Relaxed structures: Pm-3m Ni3Si(110) on P63/mmc Ru(10-11)

4 cells of Ni3Si(110) on 5 of Ru(10-11), with [1-1-2] along [4-51-3]; the film is strained by −0.5% and −2.4% in the plane and +1.5% along its normal. The learned potential PET-MAD placed the film on the substrate, for up to three pairs of terminations. DFT then relaxed up to 6 Å on each side of the interface, with the rest of the substrate held and the rest of the film rigid, and the same atoms of each slab alone.

The interface (60 Ni, 60 Ru and 20 Si atoms), relaxed in r2SCAN+rVV10:
140
Lattice="-6.7479 -4.8653 0 6.7479 -4.8653 0 0 0 38.4" pbc="T T F"
Ru -5.4 -5.038 7.557
Ru -2.7 -5.038 7.557
Ru -0.001 -5.038 7.557
Ru 2.698 -5.038 7.557
Ru 5.397 -5.038 7.557
Ru -1.35 -7.259 7.842
Ru 1.349 -7.259 7.842
Ru -2.699 -2.393 7.842
Ru 0 -2.393 7.842
Ru 2.699 -2.393 7.842
Ru -0.002 -8.813 9.514
Ru -4.051 -3.947 9.514
Ru -1.352 -3.947 9.514
Ru 1.348 -3.947 9.514
Ru 4.047 -3.947 9.514
Ru -2.7 -6.187 9.818
Ru 0 -6.187 9.818
Ru 2.699 -6.187 9.818
Ru -1.35 -1.321 9.818
Ru 1.349 -1.321 9.818
Ru -1.35 -7.674 11.567
Ru 1.349 -7.674 11.567
Ru -2.7 -2.808 11.567
Ru -0.001 -2.808 11.567
Ru 2.698 -2.808 11.567
Ru -4.049 -5.054 11.904
Ru -1.35 -5.054 11.904
Ru 1.349 -5.054 11.904
Ru 4.048 -5.054 11.904
Ru -0.001 -0.188 11.904
Ru -2.697 -6.56 13.609
Ru -0.002 -6.56 13.609
Ru 2.703 -6.552 13.596
Ru -1.35 -1.682 13.579
Ru 1.345 -1.687 13.596
Ru -5.402 -3.923 13.946
Ru -2.694 -3.941 13.929
Ru -0.006 -3.941 13.929
Ru 2.702 -3.923 13.946
Ru 5.398 -3.927 13.948
Ru -4.053 -5.413 15.639
Ru 1.354 -5.413 15.638
Ru -1.349 -5.44 15.672
Ru 4.06 -5.389 15.652
Ru -0.011 -0.523 15.652
Ru -1.349 -2.801 15.919
Ru 2.716 -7.639 15.976
Ru 1.333 -2.773 15.976
Ru -2.696 -7.663 16.058
Ru -0.003 -7.663 16.057
Ru -2.698 -4.32 17.619
Ru 0 -4.319 17.62
Ru -5.391 -4.263 17.689
Ru 2.693 -4.263 17.69
Ru 5.398 -4.242 17.825
Ru 4.128 -6.567 17.904
Ru -0.079 -1.7 17.906
Ru -4.122 -6.482 17.987
Ru 1.424 -6.482 17.986
Ru -1.349 -6.495 18.165
Ni -3.843 -3.063 19.5
Ni 1.144 -3.062 19.503
Ni -1.349 -3.534 19.6
Ni 0.376 -7.863 19.736
Ni 3.679 -3 19.735
Ni 3.386 -5.439 19.855
Ni -2.983 -5.339 19.924
Ni 0.286 -5.338 19.924
Ni 0.679 -0.57 19.855
Si -1.339 -1.601 20.589
Ni 5.403 -4.289 20.752
Si -1.347 -6.675 20.887
Si 1.907 -6.642 21.099
Si 2.151 -1.779 21.102
Ni -4.713 -4.194 21.332
Ni 2.024 -4.199 21.328
Ni -2.655 -3.081 21.871
Ni -0.03 -3.082 21.876
Ni 0.134 -7.946 22.238
Ni 3.921 -3.081 22.238
Ni -2.911 -5.502 22.314
Ni 0.221 -5.503 22.314
Ni 3.829 -5.546 22.251
Ni 0.231 -0.68 22.251
Ni 2.071 -6.899 23.348
Ni 1.988 -2.031 23.351
Si -1.345 -4.296 23.528
Ni -1.345 -6.732 23.637
Si -4.748 -4.417 23.554
Si 2.059 -4.416 23.551
Si 5.403 -4.359 23.551
Ni -1.344 -1.921 23.562
Ni 0.375 -8.028 24.726
Ni -3.101 -5.6 24.748
Ni 0.412 -5.601 24.748
Ni 3.676 -5.613 24.741
Ni -3.051 -3.183 24.683
Ni 0.363 -3.183 24.683
Ni 3.683 -3.163 24.726
Ni 0.382 -0.748 24.742
Si -1.345 -6.805 25.977
Si 2.029 -6.805 25.977
Ni -4.718 -4.372 25.977
Ni -1.345 -4.372 25.977
Ni 2.029 -4.372 25.977
Ni 5.403 -4.372 25.977
Si -1.344 -1.94 25.977
Si 2.029 -1.94 25.977
Ni 0.342 -8.025 27.209
Ni -3.032 -5.584 27.209
Ni 0.342 -5.584 27.209
Ni 3.716 -5.584 27.209
Ni -3.032 -3.159 27.209
Ni 0.342 -3.159 27.209
Ni 3.716 -3.159 27.209
Ni 0.342 -0.719 27.209
Ni -1.345 -6.803 28.414
Ni 2.029 -6.803 28.414
Ni -1.345 -1.938 28.414
Ni 2.029 -1.938 28.414
Si -4.717 -4.37 28.454
Si -1.343 -4.37 28.454
Si 2.031 -4.37 28.454
Si 5.405 -4.37 28.454
Ni 0.342 -8.017 29.716
Ni -3.032 -5.587 29.715
Ni 0.342 -5.587 29.715
Ni 3.716 -5.587 29.715
Ni -3.032 -3.151 29.716
Ni 0.342 -3.151 29.716
Ni 3.716 -3.151 29.716
Ni 0.342 -0.721 29.715
Si -1.344 -6.801 30.763
Si 2.03 -6.801 30.763
Si -1.344 -1.936 30.763
Si 2.03 -1.936 30.763
Ni -4.719 -4.369 30.887
Ni -1.345 -4.369 30.887
Ni 2.029 -4.369 30.887
Ni 5.403 -4.369 30.887

The strained slab of Pm-3m Ni3Si(110) alone (60 Ni and 20 Si atoms), relaxed in r2SCAN+rVV10:
80
Lattice="-6.7479 -4.8653 0 6.7479 -4.8653 0 0 0 24" pbc="T T F"
Ni 0.346 -7.981 6.477
Ni -3.028 -5.596 6.476
Ni 0.346 -5.596 6.476
Ni 3.72 -5.596 6.476
Ni -3.028 -3.116 6.477
Ni 0.346 -3.116 6.477
Ni 3.72 -3.116 6.477
Ni 0.346 -0.731 6.476
Si -1.341 -6.789 7.58
Si 2.033 -6.789 7.58
Ni -4.715 -4.357 7.633
Ni -1.341 -4.357 7.633
Ni 2.033 -4.357 7.633
Ni 5.407 -4.357 7.633
Si -1.341 -1.924 7.58
Si 2.033 -1.924 7.58
Ni 0.346 -8.008 8.89
Ni -3.028 -5.572 8.89
Ni 0.346 -5.572 8.89
Ni 3.72 -5.572 8.89
Ni -3.028 -3.143 8.89
Ni 0.346 -3.143 8.89
Ni 3.72 -3.143 8.89
Ni 0.346 -0.707 8.89
Ni -1.341 -6.79 10.103
Ni 2.033 -6.79 10.103
Si -4.715 -4.358 10.105
Si -1.341 -4.358 10.105
Si 2.033 -4.358 10.105
Si 5.407 -4.358 10.105
Ni -1.341 -1.925 10.103
Ni 2.033 -1.925 10.103
Ni 0.346 -8.009 11.354
Ni -3.028 -5.573 11.354
Ni 0.346 -5.573 11.354
Ni 3.72 -5.573 11.354
Ni -3.028 -3.144 11.354
Ni 0.346 -3.144 11.354
Ni 3.72 -3.144 11.354
Ni 0.346 -0.708 11.354
Si -1.341 -6.791 12.584
Si 2.033 -6.791 12.584
Ni -4.715 -4.359 12.584
Ni -1.341 -4.359 12.584
Ni 2.033 -4.359 12.584
Ni 5.407 -4.359 12.584
Si -1.341 -1.926 12.584
Si 2.033 -1.926 12.584
Ni 0.345 -8.011 13.816
Ni -3.029 -5.571 13.816
Ni 0.345 -5.571 13.816
Ni 3.719 -5.571 13.816
Ni -3.029 -3.146 13.816
Ni 0.345 -3.146 13.816
Ni 3.719 -3.146 13.816
Ni 0.345 -0.705 13.816
Ni -1.342 -6.79 15.021
Ni 2.032 -6.79 15.021
Ni -1.342 -1.925 15.021
Ni 2.032 -1.925 15.021
Si -4.714 -4.356 15.061
Si -1.34 -4.356 15.061
Si 2.034 -4.356 15.061
Si 5.408 -4.356 15.061
Ni 0.345 -8.003 16.323
Ni -3.029 -5.573 16.322
Ni 0.345 -5.573 16.322
Ni 3.719 -5.573 16.322
Ni -3.029 -3.138 16.323
Ni 0.345 -3.138 16.323
Ni 3.719 -3.138 16.323
Ni 0.345 -0.708 16.322
Si -1.341 -6.788 17.37
Si 2.033 -6.788 17.37
Si -1.341 -1.922 17.37
Si 2.033 -1.923 17.37
Ni -4.716 -4.355 17.494
Ni -1.342 -4.355 17.494
Ni 2.032 -4.355 17.494
Ni 5.406 -4.355 17.494

The interface (60 Ni, 60 Ru and 20 Si atoms), relaxed in r2SCAN+rVV10:
140
Lattice="-6.7479 -4.8653 0 6.7479 -4.8653 0 0 0 38.4" pbc="T T F"
Ru -5.4 -5.038 7.64
Ru -2.7 -5.038 7.64
Ru -0.001 -5.038 7.64
Ru 2.698 -5.038 7.64
Ru 5.397 -5.038 7.64
Ru -1.35 -7.259 7.924
Ru 1.349 -7.259 7.924
Ru -2.699 -2.393 7.924
Ru 0 -2.393 7.924
Ru 2.699 -2.393 7.924
Ru -0.002 -8.813 9.596
Ru -4.051 -3.947 9.596
Ru -1.352 -3.947 9.596
Ru 1.348 -3.947 9.596
Ru 4.047 -3.947 9.596
Ru -2.7 -6.187 9.9
Ru 0 -6.187 9.9
Ru 2.699 -6.187 9.9
Ru -1.35 -1.321 9.9
Ru 1.349 -1.321 9.9
Ru -1.35 -7.674 11.65
Ru 1.349 -7.674 11.65
Ru -2.7 -2.808 11.65
Ru -0.001 -2.808 11.65
Ru 2.698 -2.808 11.65
Ru -4.049 -5.054 11.986
Ru -1.35 -5.054 11.986
Ru 1.349 -5.054 11.986
Ru 4.048 -5.054 11.986
Ru -0.001 -0.188 11.986
Ru -2.7 -6.566 13.699
Ru 0.005 -6.561 13.681
Ru 2.702 -6.556 13.659
Ru -1.354 -1.691 13.658
Ru 1.344 -1.695 13.68
Ru -5.389 -3.934 14.016
Ru -2.699 -3.932 14.007
Ru -0.01 -3.934 14.015
Ru 2.693 -3.938 14.03
Ru 5.403 -3.938 14.031
Ru 1.343 -5.4 15.731
Ru 4.048 -5.381 15.722
Ru 0.006 -0.533 15.729
Ru -4.029 -5.449 15.752
Ru -1.37 -5.449 15.751
Ru 2.694 -7.67 16.012
Ru -1.345 -2.807 16.009
Ru -0.014 -7.654 16.106
Ru 1.363 -2.788 16.101
Ru -2.699 -7.675 16.194
Ru -5.394 -4.307 17.737
Ru -2.699 -4.326 17.715
Ru -0.005 -4.308 17.732
Ru 4.053 -6.595 17.939
Ru 2.682 -4.284 17.886
Ru 5.414 -4.283 17.89
Ru 1.445 -6.578 17.999
Ru -0.095 -1.713 17.992
Ru -4.131 -6.552 18.175
Ru -1.273 -6.55 18.18
Ni 0.445 -7.957 19.72
Ni 0.882 -3.092 19.722
Ni 4.039 -3.064 19.716
Si -2.714 -5.427 19.881
Si 0.605 -5.417 19.871
Si 4.031 -5.377 19.904
Ni -2.726 -3.081 19.884
Si 0.718 -0.552 19.871
Ni 2.273 -6.673 20.887
Ni -0.958 -1.808 20.875
Ni -1.072 -6.654 20.992
Ni 5.677 -4.256 21.05
Ni -4.458 -4.208 21.002
Ni -0.975 -4.205 20.993
Ni 2.396 -1.789 20.991
Ni 2.394 -4.255 21.052
Si 0.638 -7.884 22.244
Ni 4.035 -5.545 22.246
Si 0.68 -3.019 22.241
Ni 0.657 -5.46 22.253
Ni -2.713 -5.405 22.255
Si -2.714 -3.025 22.295
Si 4.035 -3.029 22.268
Ni 0.66 -0.602 22.253
Ni -1.041 -6.688 23.475
Ni 2.323 -6.703 23.462
Ni -4.42 -4.256 23.497
Ni -1.011 -4.254 23.495
Ni 2.366 -4.271 23.498
Ni 5.703 -4.271 23.497
Ni -1.005 -1.839 23.462
Ni 2.362 -1.824 23.474
Ni 0.647 -7.903 24.72
Si -2.714 -5.465 24.735
Si 0.662 -5.472 24.736
Si 4.034 -5.48 24.733
Ni -2.715 -3.033 24.718
Ni 0.672 -3.037 24.719
Ni 4.034 -3.035 24.729
Si 0.658 -0.608 24.736
Ni -1.028 -6.686 25.964
Ni 2.346 -6.686 25.964
Ni -4.401 -4.253 25.964
Ni -1.028 -4.253 25.964
Ni 2.346 -4.253 25.964
Ni 5.72 -4.253 25.964
Ni -1.028 -1.821 25.964
Ni 2.346 -1.821 25.964
Si 0.662 -7.902 27.195
Ni -2.715 -5.468 27.197
Ni 0.659 -5.468 27.197
Ni 4.033 -5.468 27.197
Si -2.712 -3.036 27.195
Si 0.662 -3.036 27.195
Si 4.036 -3.036 27.195
Ni 0.659 -0.603 27.197
Ni -1.028 -6.684 28.409
Ni 2.346 -6.684 28.409
Ni -4.401 -4.251 28.41
Ni -1.027 -4.251 28.41
Ni 2.347 -4.251 28.41
Ni 5.721 -4.251 28.41
Ni -1.028 -1.819 28.409
Ni 2.346 -1.818 28.409
Ni 0.66 -7.899 29.652
Si -2.712 -5.469 29.71
Si 0.662 -5.469 29.71
Si 4.036 -5.469 29.71
Ni -2.714 -3.034 29.652
Ni 0.66 -3.034 29.652
Ni 4.034 -3.034 29.652
Si 0.662 -0.604 29.71
Ni -1.025 -6.652 30.808
Ni 2.349 -6.652 30.808
Ni -4.4 -4.284 30.804
Ni -1.026 -4.284 30.804
Ni 2.347 -4.284 30.804
Ni 5.721 -4.284 30.804
Ni -1.025 -1.787 30.808
Ni 2.349 -1.787 30.808

The strained slab of Pm-3m Ni3Si(110) alone (60 Ni and 20 Si atoms), relaxed in r2SCAN+rVV10:
80
Lattice="-6.7479 -4.8653 0 6.7479 -4.8653 0 0 0 24" pbc="T T F"
Ni 0.66 -7.916 6.482
Ni -2.714 -3.051 6.482
Ni 0.66 -3.051 6.482
Ni 4.034 -3.05 6.482
Si -2.714 -5.483 6.64
Si 0.66 -5.482 6.64
Si 4.034 -5.483 6.64
Si 0.66 -0.617 6.64
Ni -1.027 -6.697 7.649
Ni 2.347 -6.698 7.65
Ni -1.027 -1.832 7.649
Ni 2.347 -1.832 7.65
Ni -4.401 -4.269 7.65
Ni -1.027 -4.268 7.651
Ni 2.347 -4.269 7.65
Ni 5.721 -4.268 7.651
Si 0.66 -7.916 8.946
Si -2.714 -3.051 8.946
Si 0.66 -3.051 8.946
Si 4.034 -3.051 8.946
Ni -2.714 -5.484 8.971
Ni 0.66 -5.483 8.971
Ni 4.034 -5.484 8.971
Ni 0.66 -0.618 8.971
Ni -1.027 -6.705 10.167
Ni 2.347 -6.704 10.167
Ni -4.401 -4.264 10.167
Ni -1.027 -4.264 10.168
Ni 2.347 -4.264 10.167
Ni 5.721 -4.264 10.168
Ni -1.027 -1.839 10.167
Ni 2.347 -1.839 10.167
Ni 0.66 -7.917 11.408
Si -2.714 -5.484 11.438
Si 0.66 -5.484 11.438
Si 4.034 -5.484 11.438
Ni -2.714 -3.052 11.408
Ni 0.66 -3.052 11.407
Ni 4.034 -3.052 11.407
Si 0.66 -0.619 11.438
Ni -1.027 -6.701 12.649
Ni 2.347 -6.701 12.649
Ni -4.401 -4.269 12.649
Ni -1.027 -4.269 12.649
Ni 2.347 -4.269 12.649
Ni 5.72 -4.269 12.649
Ni -1.027 -1.836 12.649
Ni 2.347 -1.836 12.649
Si 0.662 -7.917 13.88
Ni -2.715 -5.484 13.882
Ni 0.659 -5.484 13.882
Ni 4.033 -5.484 13.882
Si -2.712 -3.051 13.88
Si 0.662 -3.051 13.88
Si 4.036 -3.051 13.88
Ni 0.659 -0.618 13.882
Ni -1.028 -6.699 15.094
Ni 2.346 -6.699 15.094
Ni -4.401 -4.266 15.095
Ni -1.027 -4.266 15.095
Ni 2.347 -4.266 15.095
Ni 5.721 -4.266 15.095
Ni -1.028 -1.834 15.094
Ni 2.346 -1.834 15.094
Ni 0.66 -7.914 16.336
Ni -2.714 -3.049 16.336
Ni 0.66 -3.049 16.336
Ni 4.034 -3.049 16.336
Si -2.712 -5.484 16.395
Si 0.662 -5.484 16.395
Si 4.036 -5.484 16.395
Si 0.662 -0.619 16.395
Ni -1.025 -6.667 17.492
Ni 2.349 -6.667 17.492
Ni -4.4 -4.299 17.489
Ni -1.026 -4.299 17.489
Ni 2.348 -4.299 17.489
Ni 5.722 -4.299 17.489
Ni -1.025 -1.802 17.492
Ni 2.349 -1.802 17.492

The interface (60 Ni, 60 Ru and 20 Si atoms), relaxed in r2SCAN+rVV10:
140
Lattice="-6.7479 -4.8653 0 6.7479 -4.8653 0 0 0 38.4" pbc="T T F"
Ru -5.4 -5.038 7.316
Ru -2.7 -5.038 7.316
Ru -0.001 -5.038 7.316
Ru 2.698 -5.038 7.316
Ru 5.397 -5.038 7.316
Ru -1.35 -7.259 7.601
Ru 1.349 -7.259 7.601
Ru -2.699 -2.393 7.601
Ru 0 -2.393 7.601
Ru 2.699 -2.393 7.601
Ru -0.002 -8.813 9.272
Ru -4.051 -3.947 9.272
Ru -1.352 -3.947 9.272
Ru 1.348 -3.947 9.272
Ru 4.047 -3.947 9.272
Ru -2.7 -6.187 9.576
Ru 0 -6.187 9.576
Ru 2.699 -6.187 9.576
Ru -1.35 -1.321 9.576
Ru 1.349 -1.321 9.576
Ru -1.35 -7.674 11.326
Ru 1.349 -7.674 11.326
Ru -2.7 -2.808 11.326
Ru -0.001 -2.808 11.326
Ru 2.698 -2.808 11.326
Ru -4.049 -5.054 11.662
Ru -1.35 -5.054 11.662
Ru 1.349 -5.054 11.662
Ru 4.048 -5.054 11.662
Ru -0.001 -0.188 11.662
Ru 0 -6.558 13.346
Ru 2.699 -6.571 13.348
Ru -1.351 -1.692 13.346
Ru -2.7 -6.56 13.356
Ru 1.349 -1.695 13.357
Ru -5.402 -3.94 13.704
Ru -2.696 -3.94 13.704
Ru 0.003 -3.93 13.699
Ru 2.699 -3.932 13.695
Ru 5.394 -3.931 13.699
Ru -4.049 -5.405 15.395
Ru -1.342 -5.41 15.395
Ru 1.359 -5.422 15.387
Ru 4.038 -5.422 15.389
Ru -0.009 -0.544 15.394
Ru -0.016 -7.644 15.75
Ru -2.716 -7.636 15.797
Ru 2.7 -7.646 15.763
Ru -1.335 -2.778 15.751
Ru 1.365 -2.77 15.798
Ru 0.038 -4.36 17.365
Ru 2.698 -4.449 17.421
Ru 5.359 -4.354 17.366
Ru -5.455 -4.301 17.38
Ru -2.64 -4.304 17.382
Ru 1.307 -6.58 17.808
Ru 4.096 -6.58 17.81
Ru -1.397 -6.503 17.777
Ru -4.053 -6.374 17.788
Ru 0.045 -1.628 17.773
Ni -0.317 -8.191 19.202
Ni -4.044 -3.411 19.159
Ni -0.994 -3.321 19.206
Ni 2.736 -3.283 19.345
Ni 0.919 -4.877 19.844
Ni 4.53 -4.888 19.848
Ni -5.623 -5.113 19.861
Ni -2.445 -5.107 19.862
Si -2.185 -7.36 20.214
Si 0.889 -2.499 20.196
Si 1.18 -7.137 20.343
Si -2.501 -2.285 20.341
Ni -4.029 -6.241 21.313
Ni -0.645 -6.152 21.341
Ni -0.66 -1.297 21.335
Ni -0.586 -8.646 21.484
Ni 2.72 -6.045 21.474
Ni -4.032 -3.78 21.476
Ni -0.719 -3.78 21.485
Ni 2.723 -3.767 21.559
Ni -2.317 -7.347 22.661
Ni 1.043 -7.322 22.692
Si -5.693 -4.959 22.66
Si -2.365 -4.955 22.659
Si 0.989 -4.897 22.7
Si 4.454 -4.899 22.698
Ni -2.351 -2.458 22.69
Ni 1.011 -2.484 22.66
Ni -0.636 -8.562 23.931
Ni -4.027 -6.133 23.886
Ni -0.66 -6.125 23.906
Ni 2.721 -6.123 23.938
Ni -4.028 -3.708 23.922
Ni -0.671 -3.697 23.931
Ni 2.721 -3.689 23.949
Ni -0.648 -1.261 23.904
Si -2.34 -7.358 25.162
Si 1.034 -7.358 25.162
Ni -5.714 -4.925 25.162
Ni -2.34 -4.925 25.162
Ni 1.033 -4.925 25.162
Ni 4.407 -4.925 25.162
Si -2.34 -2.493 25.162
Si 1.033 -2.493 25.162
Ni -0.654 -8.566 26.38
Ni -4.028 -6.131 26.404
Ni -0.654 -6.131 26.404
Ni 2.72 -6.131 26.404
Ni -4.028 -3.701 26.38
Ni -0.654 -3.701 26.38
Ni 2.72 -3.701 26.38
Ni -0.654 -1.265 26.404
Ni -2.341 -7.348 27.619
Ni 1.033 -7.348 27.619
Si -5.712 -4.933 27.633
Si -2.338 -4.933 27.633
Si 1.035 -4.933 27.633
Si 4.41 -4.933 27.633
Ni -2.341 -2.483 27.619
Ni 1.033 -2.483 27.619
Ni -0.654 -8.628 28.816
Ni -4.028 -3.763 28.816
Ni -0.654 -3.763 28.816
Ni 2.72 -3.763 28.816
Ni -4.027 -6.166 28.93
Ni -0.654 -6.166 28.93
Ni 2.72 -6.166 28.93
Ni -0.654 -1.301 28.93
Si -2.339 -7.298 30.004
Si 1.035 -7.298 30.004
Si -2.339 -2.433 30.004
Si 1.035 -2.433 30.004
Ni -5.715 -4.909 30.142
Ni -2.341 -4.909 30.142
Ni 1.033 -4.909 30.142
Ni 4.407 -4.909 30.142
Ni -0.653 -8.184 31.125
Ni -4.027 -3.319 31.125
Ni -0.653 -3.319 31.125
Ni 2.721 -3.319 31.125

The strained slab of Pm-3m Ni3Si(110) alone (60 Ni and 20 Si atoms), relaxed in r2SCAN+rVV10:
80
Lattice="-6.7479 -4.8653 0 6.7479 -4.8653 0 0 0 25.6" pbc="T T F"
Ni -0.651 -8.207 6.82
Ni -4.025 -3.342 6.82
Ni -0.651 -3.342 6.82
Ni 2.723 -3.342 6.82
Ni -5.712 -4.93 7.797
Ni -2.338 -4.93 7.797
Ni 1.036 -4.93 7.797
Ni 4.41 -4.93 7.797
Si -2.338 -7.314 7.946
Si 1.036 -7.314 7.946
Si -2.338 -2.449 7.946
Si 1.036 -2.449 7.946
Ni -4.025 -6.183 9.009
Ni -0.651 -6.183 9.009
Ni 2.723 -6.183 9.009
Ni -0.651 -1.318 9.009
Ni -0.651 -8.644 9.123
Ni -4.025 -3.778 9.123
Ni -0.651 -3.778 9.123
Ni 2.723 -3.778 9.123
Ni -2.338 -7.363 10.329
Ni 1.036 -7.363 10.329
Si -5.712 -4.949 10.331
Si -2.338 -4.949 10.331
Si 1.036 -4.949 10.331
Si 4.41 -4.949 10.331
Ni -2.338 -2.498 10.329
Ni 1.036 -2.498 10.329
Ni -0.651 -8.591 11.568
Ni -4.025 -6.152 11.554
Ni -0.651 -6.152 11.554
Ni 2.723 -6.152 11.554
Ni -4.025 -3.726 11.568
Ni -0.651 -3.726 11.568
Ni 2.723 -3.726 11.568
Ni -0.651 -1.287 11.554
Si -2.338 -7.38 12.803
Si 1.036 -7.38 12.803
Ni -5.712 -4.947 12.803
Ni -2.338 -4.947 12.803
Ni 1.036 -4.947 12.803
Ni 4.41 -4.947 12.803
Si -2.338 -2.514 12.803
Si 1.036 -2.514 12.803
Ni -0.651 -8.588 14.021
Ni -4.026 -6.152 14.045
Ni -0.651 -6.152 14.045
Ni 2.722 -6.152 14.045
Ni -4.025 -3.723 14.021
Ni -0.651 -3.722 14.021
Ni 2.723 -3.723 14.021
Ni -0.651 -1.287 14.045
Ni -2.339 -7.369 15.26
Ni 1.035 -7.369 15.26
Si -5.71 -4.955 15.274
Si -2.336 -4.955 15.274
Si 1.038 -4.955 15.274
Si 4.412 -4.955 15.274
Ni -2.339 -2.504 15.26
Ni 1.035 -2.504 15.26
Ni -0.652 -8.649 16.457
Ni -4.026 -3.784 16.457
Ni -0.652 -3.784 16.457
Ni 2.722 -3.784 16.457
Ni -4.025 -6.188 16.571
Ni -0.651 -6.188 16.571
Ni 2.723 -6.188 16.571
Ni -0.651 -1.322 16.571
Si -2.337 -7.32 17.645
Si 1.037 -7.32 17.645
Si -2.337 -2.454 17.645
Si 1.037 -2.454 17.645
Ni -5.712 -4.93 17.783
Ni -2.338 -4.93 17.783
Ni 1.036 -4.93 17.783
Ni 4.41 -4.93 17.783
Ni -0.651 -8.206 18.766
Ni -4.025 -3.34 18.766
Ni -0.651 -3.34 18.766
Ni 2.723 -3.34 18.766
